Relaxed structures from a DFT study of PH3 adsorbed on bare bixbyite Y2O3(111)

They can include metastable forms and reference structures, such as a clean host or a free molecule. Learned potentials proposed many of the starting structures, and made any amorphous part.

A slab (H3O72PY48), relaxed in r2SCAN+rVV10 with the first 40 atoms held:
124
Lattice="14.9658 0 0 -7.4829 12.9608 0 0 0 25" pbc="T T F"
O -0.028 6.558 5
O -1.793 9.699 5
O 1.81 9.658 5.001
O 3.585 6.307 5.317
O -3.818 6.697 5.316
O 0.222 12.912 5.317
O 9.199 3.11 5.449
O 7.665 6.412 5.45
O 10.955 0.029 5.457
O 5.573 3.434 5.451
O 2.027 3.454 5.459
O 9.457 9.473 5.458
Y 7.277 2.026 5.811
Y 9.565 5.29 5.811
Y 5.596 5.64 5.811
Y -0.003 8.639 5.75
Y -1.866 5.791 5.893
Y 3.393 8.45 5.894
Y -1.538 11.675 5.894
Y 11.103 2.109 6.04
Y 3.754 2.286 6.041
Y 1.62 5.535 6.039
Y 7.582 8.562 6.041
Y -3.504 8.785 6.039
Y 1.873 11.597 6.039
Y 0.318 2.337 6.259
Y -5.621 11.512 6.259
Y 5.294 12.068 6.259
O 1.976 0.774 6.368
O 13.301 1.325 6.368
O 7.161 10.857 6.368
O 5.379 0.816 6.641
O 11.563 4.25 6.64
O 5.496 7.889 6.642
O -0.355 4.382 6.806
O 3.86 10.463 6.805
O -3.515 11.072 6.805
O -1.696 7.598 7.076
O 1.743 7.694 7.076
O -0.058 10.624 7.076
O 7.554 2.281 7.978
O 5.683 5.276 7.978
O 9.209 5.404 7.979
O 10.994 1.898 8.212
O 3.625 2.484 8.214
O 7.82 8.574 8.215
O 0.288 2.111 8.438
O 2.006 5.129 8.356
O -4.047 8.654 8.36
O -5.803 11.65 8.44
O 2.033 12.134 8.358
O 5.504 12.157 8.438
Y 2.132 0.878 8.845
Y 5.576 1.339 8.809
Y 13.133 1.412 8.829
Y 11.009 4.161 8.807
Y 5.85 7.457 8.812
Y 7.171 10.669 8.835
Y -0.003 4.32 9.014
Y 7.481 4.319 9.015
Y -3.745 10.8 9.019
Y 3.739 10.798 9.017
Y 9.108 1.18 9.225
Y 3.95 4.478 9.218
Y 1.827 7.225 9.202
Y 9.384 7.299 9.228
Y -2.139 7.76 9.203
Y 0.306 10.929 9.201
O -0.294 6.526 9.6
O 1.973 9.442 9.596
O -1.686 9.947 9.599
O -2.016 3.51 9.672
O 5.445 9.465 9.678
O -3.441 12.945 9.68
O 7.14 0.063 9.82
O 11.336 6.151 9.825
O 3.964 6.741 9.825
O 5.758 3.236 10.053
O 9.281 3.364 10.056
O 7.408 6.356 10.058
O 13.216 0.945 10.956
O 1.686 1.04 10.97
O 7.535 10.975 10.961
O 0.339 4.248 11.219
O -3.976 10.527 11.231
O 3.619 11.134 11.231
O 9.462 0.747 11.394
O 3.404 4.383 11.375
O 9.584 7.82 11.399
O 1.657 7.314 11.666
O -1.978 7.859 11.674
O 0.315 10.74 11.669
Y -0.316 6.292 11.782
Y 2.183 9.529 11.776
Y -1.869 10.085 11.778
Y 7.375 0.075 11.993
Y -1.634 3.102 11.976
Y 11.209 6.35 11.997
Y 3.846 6.52 12.003
Y 5.604 10 11.996
Y -3.99 12.82 11.996
Y 11.567 0.187 12.138
Y 9.015 9.924 12.143
Y 1.87 2.883 12.156
Y 9.362 2.997 12.222
Y 5.396 3.349 12.22
Y 7.681 6.61 12.225
Y 0.002 0.004 12.279
O 7.295 2.225 12.587
O -2.029 5.178 12.597
O 9.387 5.203 12.589
O 5.759 5.527 12.588
O 4.005 8.605 12.577
O -1.982 12.124 12.578
O 3.817 1.942 12.716
O 11.374 2.331 12.717
O 7.256 8.686 12.72
O -5.699 11.9 13.041
O 5.668 11.943 13.034
O 0.001 2.085 13.053
P 1.055 4.086 14.868
H -0.314 4.43 14.856
H 0.941 2.932 15.665
H 1.427 4.97 15.918

A slab (H3O72PY48), relaxed in r2SCAN+rVV10 with the first 40 atoms held:
124
Lattice="14.9658 0 0 -7.4829 12.9608 0 0 0 25" pbc="T T F"
O -0.028 6.558 5
O -1.793 9.699 5
O 1.81 9.658 5.001
O 3.585 6.307 5.317
O -3.818 6.697 5.316
O 0.222 12.912 5.317
O 9.199 3.11 5.449
O 7.665 6.412 5.45
O 10.955 0.029 5.457
O 5.573 3.434 5.451
O 2.027 3.454 5.459
O 9.457 9.473 5.458
Y 7.277 2.026 5.811
Y 9.565 5.29 5.811
Y 5.596 5.64 5.811
Y -0.003 8.639 5.75
Y -1.866 5.791 5.893
Y 3.393 8.45 5.894
Y -1.538 11.675 5.894
Y 11.103 2.109 6.04
Y 3.754 2.286 6.041
Y 1.62 5.535 6.039
Y 7.582 8.562 6.041
Y -3.504 8.785 6.039
Y 1.873 11.597 6.039
Y 0.318 2.337 6.259
Y -5.621 11.512 6.259
Y 5.294 12.068 6.259
O 1.976 0.774 6.368
O 13.301 1.325 6.368
O 7.161 10.857 6.368
O 5.379 0.816 6.641
O 11.563 4.25 6.64
O 5.496 7.889 6.642
O -0.355 4.382 6.806
O 3.86 10.463 6.805
O -3.515 11.072 6.805
O -1.696 7.598 7.076
O 1.743 7.694 7.076
O -0.058 10.624 7.076
O 7.549 2.283 7.977
O 5.676 5.274 7.979
O 9.207 5.402 7.978
O 10.996 1.898 8.214
O 3.625 2.485 8.215
O 7.82 8.572 8.213
O 0.288 2.11 8.44
O 2.006 5.13 8.36
O -4.048 8.655 8.358
O -5.803 11.649 8.438
O 2.031 12.134 8.355
O 5.505 12.155 8.438
Y 2.134 0.876 8.835
Y 5.577 1.338 8.812
Y 13.133 1.408 8.846
Y 11.012 4.16 8.809
Y 5.851 7.454 8.807
Y 7.171 10.668 8.829
Y -0.004 4.318 9.019
Y 7.479 4.319 9.015
Y -3.744 10.8 9.018
Y 3.737 10.799 9.014
Y 9.107 1.183 9.219
Y 3.946 4.477 9.228
Y 1.825 7.228 9.203
Y 9.384 7.298 9.225
Y -2.141 7.762 9.201
Y 0.306 10.931 9.202
O -0.295 6.527 9.599
O 1.973 9.443 9.6
O -1.687 9.949 9.596
O -2.014 3.509 9.68
O 5.446 9.461 9.672
O -3.443 12.944 9.678
O 7.14 0.063 9.825
O 11.335 6.153 9.82
O 3.965 6.742 9.825
O 5.751 3.238 10.058
O 9.278 3.368 10.052
O 7.406 6.355 10.056
O 13.215 0.94 10.971
O 1.687 1.038 10.961
O 7.533 10.973 10.956
O 0.348 4.254 11.232
O -3.975 10.528 11.231
O 3.629 11.131 11.22
O 9.462 0.756 11.375
O 3.395 4.39 11.399
O 9.582 7.821 11.394
O 1.66 7.319 11.674
O -1.982 7.863 11.67
O 0.315 10.739 11.666
Y -0.323 6.3 11.778
Y 2.186 9.542 11.782
Y -1.867 10.087 11.776
Y 7.39 0.071 12.003
Y -1.631 3.096 11.996
Y 11.207 6.35 11.993
Y 3.856 6.532 11.997
Y 5.608 9.995 11.976
Y -3.985 12.814 11.997
Y 1.857 2.845 12.143
Y 9.015 9.924 12.139
Y 11.527 0.178 12.159
Y 9.361 2.999 12.22
Y 5.394 3.347 12.225
Y 7.683 6.609 12.222
Y 14.955 -0.001 12.28
O 7.293 2.224 12.588
O -2.032 5.183 12.578
O 9.386 5.205 12.588
O 5.76 5.528 12.589
O 4.007 8.615 12.596
O -1.977 12.126 12.577
O 3.81 1.941 12.72
O 11.369 2.336 12.716
O 7.254 8.685 12.717
O 0.02 2.076 13.042
O -5.7 11.898 13.034
O 5.67 11.919 13.054
H 3.78 10.451 14.835
P 3.4 11.812 14.864
H 4.46 12.275 15.666
H 2.449 11.683 15.914

A slab (H3O72PY48), relaxed in r2SCAN+rVV10 with the first 40 atoms held:
124
Lattice="14.9658 0 0 -7.4829 12.9608 0 0 0 25" pbc="T T F"
O -0.028 6.558 5
O -1.793 9.699 5
O 1.81 9.658 5.001
O 3.585 6.307 5.317
O -3.818 6.697 5.316
O 0.222 12.912 5.317
O 9.199 3.11 5.449
O 7.665 6.412 5.45
O 10.955 0.029 5.457
O 5.573 3.434 5.451
O 2.027 3.454 5.459
O 9.457 9.473 5.458
Y 7.277 2.026 5.811
Y 9.565 5.29 5.811
Y 5.596 5.64 5.811
Y -0.003 8.639 5.75
Y -1.866 5.791 5.893
Y 3.393 8.45 5.894
Y -1.538 11.675 5.894
Y 11.103 2.109 6.04
Y 3.754 2.286 6.041
Y 1.62 5.535 6.039
Y 7.582 8.562 6.041
Y -3.504 8.785 6.039
Y 1.873 11.597 6.039
Y 0.318 2.337 6.259
Y -5.621 11.512 6.259
Y 5.294 12.068 6.259
O 1.976 0.774 6.368
O 13.301 1.325 6.368
O 7.161 10.857 6.368
O 5.379 0.816 6.641
O 11.563 4.25 6.64
O 5.496 7.889 6.642
O -0.355 4.382 6.806
O 3.86 10.463 6.805
O -3.515 11.072 6.805
O -1.696 7.598 7.076
O 1.743 7.694 7.076
O -0.058 10.624 7.076
O 7.549 2.284 7.977
O 5.676 5.274 7.979
O 9.207 5.403 7.978
O 10.996 1.898 8.213
O 3.625 2.485 8.215
O 7.819 8.573 8.213
O 0.289 2.11 8.44
O 2.006 5.13 8.36
O -4.048 8.655 8.358
O -5.803 11.649 8.438
O 2.032 12.134 8.355
O 5.505 12.155 8.438
Y 2.134 0.876 8.835
Y 5.577 1.338 8.812
Y 13.133 1.408 8.845
Y 11.012 4.16 8.808
Y 5.851 7.454 8.808
Y 7.171 10.668 8.829
Y -0.004 4.318 9.019
Y 7.479 4.319 9.016
Y -3.744 10.8 9.018
Y 3.737 10.799 9.013
Y 9.107 1.183 9.218
Y 3.946 4.477 9.228
Y 1.825 7.228 9.203
Y 9.384 7.298 9.225
Y -2.141 7.762 9.201
Y 0.306 10.931 9.202
O -0.295 6.527 9.599
O 1.973 9.444 9.6
O -1.687 9.949 9.596
O -2.014 3.509 9.679
O 5.446 9.461 9.672
O -3.443 12.944 9.678
O 7.14 0.063 9.825
O 11.335 6.153 9.82
O 3.965 6.742 9.825
O 5.751 3.238 10.058
O 9.278 3.369 10.052
O 7.406 6.356 10.056
O 13.216 0.94 10.971
O 1.687 1.038 10.961
O 7.533 10.974 10.956
O 0.348 4.254 11.231
O -3.975 10.528 11.231
O 3.629 11.131 11.219
O 9.462 0.757 11.375
O 3.395 4.39 11.399
O 9.582 7.822 11.394
O 1.66 7.319 11.674
O -1.982 7.864 11.67
O 0.315 10.739 11.666
Y -0.322 6.3 11.778
Y 2.186 9.542 11.782
Y -1.867 10.087 11.776
Y 7.391 0.072 12.003
Y -1.631 3.096 11.996
Y 11.207 6.35 11.994
Y 3.856 6.532 11.997
Y 5.607 9.996 11.977
Y -3.985 12.814 11.997
Y 1.857 2.845 12.143
Y 9.015 9.924 12.139
Y 11.527 0.179 12.157
Y 9.361 3 12.22
Y 5.394 3.347 12.225
Y 7.683 6.61 12.223
Y 14.955 0 12.28
O 7.293 2.224 12.588
O -2.032 5.183 12.578
O 9.386 5.206 12.587
O 5.76 5.528 12.589
O 4.007 8.615 12.597
O -1.977 12.127 12.577
O 3.81 1.941 12.72
O 11.369 2.336 12.715
O 7.254 8.686 12.717
O 0.021 2.076 13.042
O -5.7 11.899 13.034
O 5.67 11.92 13.054
H 3.768 10.469 14.842
P 3.389 11.83 14.861
H 4.443 12.297 15.668
H 2.431 11.71 15.905

A slab (H3O72PY48), relaxed in r2SCAN+rVV10 with the first 40 atoms held:
124
Lattice="14.9658 0 0 -7.4829 12.9608 0 0 0 25" pbc="T T F"
O -0.028 6.558 5
O -1.793 9.699 5
O 1.81 9.658 5.001
O 3.585 6.307 5.317
O -3.818 6.697 5.316
O 0.222 12.912 5.317
O 9.199 3.11 5.449
O 7.665 6.412 5.45
O 10.955 0.029 5.457
O 5.573 3.434 5.451
O 2.027 3.454 5.459
O 9.457 9.473 5.458
Y 7.277 2.026 5.811
Y 9.565 5.29 5.811
Y 5.596 5.64 5.811
Y -0.003 8.639 5.75
Y -1.866 5.791 5.893
Y 3.393 8.45 5.894
Y -1.538 11.675 5.894
Y 11.103 2.109 6.04
Y 3.754 2.286 6.041
Y 1.62 5.535 6.039
Y 7.582 8.562 6.041
Y -3.504 8.785 6.039
Y 1.873 11.597 6.039
Y 0.318 2.337 6.259
Y -5.621 11.512 6.259
Y 5.294 12.068 6.259
O 1.976 0.774 6.368
O 13.301 1.325 6.368
O 7.161 10.857 6.368
O 5.379 0.816 6.641
O 11.563 4.25 6.64
O 5.496 7.889 6.642
O -0.355 4.382 6.806
O 3.86 10.463 6.805
O -3.515 11.072 6.805
O -1.696 7.598 7.076
O 1.743 7.694 7.076
O -0.058 10.624 7.076
O 7.553 2.283 7.978
O 5.679 5.274 7.979
O 9.207 5.401 7.979
O 10.997 1.898 8.214
O 3.624 2.486 8.214
O 7.82 8.573 8.213
O 0.29 2.112 8.44
O 2.006 5.132 8.361
O -4.05 8.653 8.357
O -5.804 11.65 8.438
O 2.034 12.135 8.358
O 5.504 12.156 8.439
Y 2.135 0.876 8.835
Y 5.578 1.339 8.81
Y 13.134 1.411 8.835
Y 11.012 4.159 8.809
Y 5.853 7.454 8.807
Y 7.17 10.67 8.828
Y -0.002 4.323 9.019
Y 7.48 4.317 9.017
Y -3.744 10.799 9.016
Y 3.731 10.791 9.018
Y 9.108 1.179 9.224
Y 3.946 4.479 9.224
Y 1.827 7.239 9.206
Y 9.384 7.297 9.225
Y -2.141 7.761 9.2
Y 0.307 10.926 9.206
O -0.292 6.531 9.602
O 1.973 9.445 9.602
O -1.693 9.946 9.59
O -2.012 3.508 9.68
O 5.449 9.462 9.673
O -3.441 12.945 9.678
O 7.141 0.07 9.821
O 11.335 6.151 9.821
O 3.966 6.743 9.822
O 5.752 3.238 10.056
O 9.281 3.363 10.057
O 7.407 6.355 10.057
O 13.217 0.939 10.963
O 1.688 1.036 10.962
O 7.536 10.976 10.957
O 0.349 4.257 11.232
O -3.976 10.529 11.229
O 3.63 11.13 11.228
O 9.467 0.745 11.393
O 3.397 4.389 11.395
O 9.583 7.82 11.395
O 0.297 10.746 11.625
O 1.663 7.321 11.687
O -1.982 7.862 11.67
Y -0.32 6.304 11.781
Y 2.177 9.551 11.819
Y -1.867 10.086 11.771
Y 7.381 0.068 11.993
Y -1.626 3.103 11.997
Y 11.208 6.35 11.993
Y 3.856 6.53 11.991
Y 5.614 10 11.97
Y -3.983 12.813 11.996
Y 11.564 0.182 12.137
Y 1.86 2.846 12.139
Y 9.018 9.923 12.138
Y 9.364 2.994 12.223
Y 5.396 3.347 12.223
Y 7.684 6.609 12.223
Y 7.481 12.959 12.288
O 7.296 2.224 12.585
O -2.03 5.183 12.581
O 9.387 5.202 12.587
O 5.76 5.527 12.591
O 4.026 8.608 12.595
O -1.98 12.123 12.581
O 3.811 1.941 12.718
O 11.376 2.325 12.722
O 7.257 8.686 12.718
O 0.023 2.078 13.037
O -5.696 11.897 13.037
O 5.666 11.93 13.049
P 2.817 10.249 14.788
H 4.128 10.781 14.769
H 3.116 9.057 15.478
H 2.361 10.972 15.922
